Relaxed structures from a DFT study of the aqueous cleavage of the Ge-Si bond of Ge(SiH3)F2-SiH3 (a cluster model of SiGe) by HF; 3 further explicit waters

They can include metastable forms and fragments. Learned potentials proposed many of the starting structures.

The reactants' complex (3 F, 1 Ge, 13 H, 3 O and 2 Si atoms, singlet), relaxed in B3LYP-D4 in a continuum of water:
22
pbc="F F F"
F -0.066 -1.412 -3.124
Ge 0.374 -1.189 -1.372
F 1.371 -2.704 -1.267
Si -1.662 -1.644 -0.186
Si 1.93 0.64 -1.371
F -1.189 1.094 -1.714
O 0.086 1.319 2.235
O 1.216 -1.066 1.384
O -1.357 2.425 0.285
H -1.909 -0.581 0.811
H -1.516 -2.955 0.493
H -2.765 -1.703 -1.175
H 3.278 0.098 -1.069
H 1.537 1.626 -0.342
H 1.918 1.255 -2.719
H -1.276 1.66 -0.861
H -0.445 1.124 3.022
H 0.477 0.454 1.966
H 2.182 -1.059 1.485
H 0.93 -1.838 1.898
H -0.838 1.995 1.028
H -2.277 2.462 0.593

The products' complex (3 F, 1 Ge, 13 H, 3 O and 2 Si atoms, singlet), relaxed in B3LYP-D4 in a continuum of water:
22
pbc="F F F"
F 0.932 -3.225 0.743
Ge 0.222 -1.632 0.408
F -1.219 -2.381 -0.429
Si -0.861 -0.207 2.004
Si -2.754 0.212 -1.845
F 0.912 -1.117 -1.161
O 1.164 1.658 -1.559
O 2.683 1.534 0.706
O 2.099 -0.954 1.253
H -2.316 -0.289 1.765
H -0.481 -0.734 3.333
H -0.323 1.15 1.773
H -3.427 1.382 -2.464
H -2.163 -0.631 -2.911
H -3.747 -0.567 -1.067
H 2.357 0.007 1.054
H -1.683 0.703 -0.943
H 0.297 2.067 -1.413
H 0.983 0.698 -1.56
H 2.338 2.124 1.395
H 2.864 -1.503 1.013
H 2.123 1.705 -0.093

An intermediate (3 F, 1 Ge, 13 H, 3 O and 2 Si atoms, singlet), relaxed in B3LYP-D4 in a continuum of water:
22
pbc="F F F"
F 0.033 -0.934 1.999
Ge 1.363 -0.955 0.743
F 2.646 -0.833 2.111
Si 1.807 -3.197 0.034
Si 1.659 1.227 -0.2
F -0.236 -1.117 -0.667
O -1.96 2.375 -2.023
O -2.036 0.838 1.976
O -2.241 0.269 -0.528
H 2.972 -3.76 0.761
H 2.088 -3.184 -1.422
H 0.601 -4.016 0.307
H 2.813 1.92 0.425
H 0.418 2.005 0.036
H 1.889 1.085 -1.659
H -1.391 -0.331 -0.628
H -2.011 2.169 -2.971
H -1.077 2.763 -1.901
H -1.251 0.268 2.13
H -1.732 1.744 2.146
H -2.231 0.576 0.448
H -2.122 1.088 -1.118
